Relaxed surfaces of CuGaHg2 (I4/mcm)

Miller indices refer to the conventional cell with roughly a = 6.0 Å, c = 17.3 Å. A slab's termination, or an adsorbate's site, needn't be the most stable one. Unless it was free, the lattice is the bulk crystal's, which may come from another functional.

A (100) slab (16 Cu, 16 Ga and 32 Hg atoms), relaxed in r2SCAN with the first 26 atoms held:
64
Lattice="6.0742 0 0 0 17.2483 0 0 0 25.3516" pbc="T T F"
Hg 4.684 2.897 10.56
Hg 1.39 5.728 10.56
Hg 1.39 11.521 10.56
Hg 4.684 14.352 10.56
Hg 1.647 2.897 10.817
Hg 4.427 5.728 10.817
Hg 4.427 11.521 10.817
Hg 1.647 14.352 10.817
Ga 2.1 0 11.27
Ga 3.974 8.624 11.27
Cu 0 1.2 12.207
Cu 0 7.424 12.207
Cu 0 9.824 12.207
Cu 0 16.048 12.207
Ga 3.974 0 13.144
Ga 2.1 8.624 13.144
Hg 4.427 2.897 13.598
Hg 1.647 5.728 13.598
Hg 1.647 11.521 13.598
Hg 4.427 14.352 13.598
Hg 1.39 2.897 13.854
Hg 4.684 5.728 13.854
Hg 4.684 11.521 13.854
Hg 1.39 14.352 13.854
Ga 0.937 0 14.308
Ga 5.137 8.624 14.308
Hg 4.445 2.868 7.414
Hg 1.63 5.756 7.414
Hg 1.63 11.492 7.414
Hg 4.445 14.38 7.414
Ga 4.561 0 7.568
Ga 1.513 8.624 7.568
Hg 1.342 2.878 7.654
Hg 4.732 5.746 7.654
Hg 4.732 11.502 7.654
Hg 1.342 14.37 7.654
Ga 0.865 0 8.479
Ga 5.209 8.624 8.479
Cu 2.936 1.233 9.1
Cu 3.138 7.392 9.1
Cu 3.138 9.857 9.1
Cu 2.936 16.016 9.1
Ga 4.843 0 10.358
Ga 1.231 8.624 10.358
Cu 3.057 1.221 15.171
Cu 3.017 7.403 15.171
Cu 3.017 9.845 15.171
Cu 3.057 16.027 15.171
Ga 4.844 0 16.531
Cu 0.865 1.193 16.463
Cu 5.21 7.431 16.463
Ga 1.23 8.624 16.531
Cu 5.21 9.817 16.463
Cu 0.865 16.055 16.463
Hg 5.179 3.004 16.78
Hg 0.895 5.621 16.78
Hg 0.895 11.628 16.78
Hg 5.179 14.245 16.78
Hg 2.3 3.106 17.227
Hg 3.774 5.518 17.227
Hg 3.774 11.73 17.227
Hg 2.3 14.143 17.227
Ga 2.645 0 17.683
Ga 3.429 8.624 17.683

A (001) slab (8 Cu, 8 Ga and 16 Hg atoms), relaxed in r2SCAN:
32
Lattice="6.0742 0 0 0 6.0742 0 0 0 28.5574" pbc="T T F"
Hg 1.661 1.376 7.017
Hg 4.698 1.661 7.017
Hg 1.376 4.413 7.017
Hg 4.413 4.698 7.017
Cu 0 0 8.774
Cu 3.037 3.037 8.774
Ga 2.098 0.939 9.997
Ga 5.135 2.098 9.997
Ga 0.939 3.976 9.997
Ga 3.976 5.135 9.997
Cu 0 0 11.174
Cu 3.037 3.037 11.174
Hg 1.689 1.348 12.869
Hg 4.727 1.689 12.869
Hg 1.348 4.385 12.869
Hg 4.385 4.727 12.869
Hg 4.385 1.348 15.688
Hg 1.348 1.689 15.688
Hg 4.727 4.385 15.688
Hg 1.689 4.727 15.688
Cu 0 0 17.383
Cu 3.037 3.037 17.383
Ga 3.976 0.939 18.561
Ga 0.939 2.098 18.561
Ga 5.135 3.976 18.561
Ga 2.098 5.135 18.561
Cu 0 0 19.783
Cu 3.037 3.037 19.783
Hg 4.413 1.376 21.541
Hg 1.376 1.661 21.541
Hg 4.698 4.413 21.541
Hg 1.661 4.698 21.541

A (211) slab (16 Cu, 16 Ga and 32 Hg atoms), relaxed in r2SCAN with the first 26 atoms held:
64
Lattice="9.6345 0 0 3.8901 12.3079 0 0 0 24.7602" pbc="T T F"
Hg 4.17 4.131 10.421
Ga 13.158 12.249 10.958
Hg 2.512 0.613 11.209
Cu 4.731 6.705 11.185
Hg 9.355 6.551 11.322
Ga 4.848 9.295 11.272
Hg 11.889 7.861 11.422
Hg 5.208 1.491 11.536
Ga 6.762 5.117 11.472
Cu 6.879 7.707 11.559
Ga 8.086 2.163 11.786
Hg 7.44 10.281 12.323
Hg 10.394 3.911 12.437
Cu 12.45 10.308 12.527
Cu 4.964 11.31 12.9
Hg 3.131 5.399 12.991
Hg 9.974 11.337 13.104
Ga 5.438 7.147 13.642
Cu 6.645 1.603 13.869
Hg 8.317 7.819 13.892
Hg 1.635 1.449 14.005
Ga 6.762 4.193 13.955
Hg 4.17 2.759 14.106
Ga 8.677 0.016 14.156
Cu 8.794 2.605 14.242
Hg 11.013 8.697 14.219
Hg 5.17 3.593 7.217
Hg 2.966 1.82 7.423
Hg 9.935 5.643 7.731
Hg 11.961 9.265 7.967
Ga 7.487 4.666 8.081
Hg 6.088 0.714 8.487
Hg 2.966 6.21 8.523
Hg 7.638 11.451 8.623
Cu 12.43 11.908 8.585
Ga 8.609 2.102 8.808
Hg 9.172 8.458 8.819
Ga 4.892 10.59 8.754
Cu 1.037 0.732 8.891
Cu 4.55 8.157 9.09
Ga 6.54 6.731 9.153
Hg 1.553 3.354 9.551
Cu 6.747 9.173 9.558
Cu 6.573 3.071 9.892
Cu 8.732 4.134 10.303
Hg 10.688 10.654 10.345
Ga 4.277 9.38 14.368
Hg 6.691 11.105 15.133
Cu 4.663 5.188 15.272
Hg 9.306 5.166 15.292
Cu 6.855 6.141 15.574
Hg 5.119 0.267 15.89
Hg 2.195 6.226 15.998
Ga 7.647 1.46 16.329
Ga 4.832 7.421 16.409
Cu 12.419 8.836 16.453
Ga 6.262 3.699 16.646
Ga 12.363 11.281 16.625
Hg 10.227 2.64 16.704
Cu 4.918 9.91 16.747
Hg 7.386 8.562 16.848
Hg 3.377 3.331 16.998
Hg 9.944 9.728 17.015
Hg 1.44 0.022 17.736

A (110) slab (12 Cu, 12 Ga and 24 Hg atoms), relaxed in r2SCAN with the first 16 atoms held:
48
Lattice="8.5903 0 0 -4.2951 8.6242 0 0 0 25.7005" pbc="T T F"
Ga 6.443 0 11.365
Hg 6.443 2.897 12.006
Hg 2.148 5.728 12.006
Cu 0 1.2 12.188
Cu 4.295 1.2 12.188
Cu 0 7.424 12.188
Cu 4.295 7.424 12.188
Hg 2.148 2.897 12.369
Hg -2.148 5.728 12.369
Ga 2.148 0 13.01
Ga 5.118 0 14.335
Ga 7.768 0 14.335
Hg -0.182 2.897 14.335
Hg 4.477 2.897 14.335
Hg 0.182 5.728 14.335
Hg 4.114 5.728 14.335
Ga 2.148 0 7.515
Hg 2.148 2.943 7.518
Hg -2.148 5.681 7.518
Hg 6.443 2.832 7.673
Hg 2.148 5.792 7.673
Cu 0.004 1.206 7.983
Cu 4.291 1.206 7.983
Cu -0.004 7.418 7.983
Cu 4.299 7.418 7.983
Ga 6.443 0 8.594
Hg 0.168 2.915 9.998
Hg 4.127 2.915 9.998
Hg -0.168 5.709 9.998
Hg 4.463 5.709 9.998
Ga 0.771 0 10.092
Ga 3.524 0 10.092
Ga 2.148 0 15.727
Hg 2.148 2.905 16.306
Hg -2.148 5.72 16.306
Cu 0.009 1.221 16.511
Cu 4.286 1.221 16.511
Cu -0.009 7.403 16.511
Cu 4.305 7.403 16.511
Hg 6.443 2.93 16.767
Hg 2.148 5.694 16.767
Ga 6.443 0 16.852
Ga 0.883 0 18.548
Ga 3.412 0 18.548
Hg 0.259 2.877 18.834
Hg 4.037 2.877 18.834
Hg -0.259 5.748 18.834
Hg 4.554 5.748 18.834
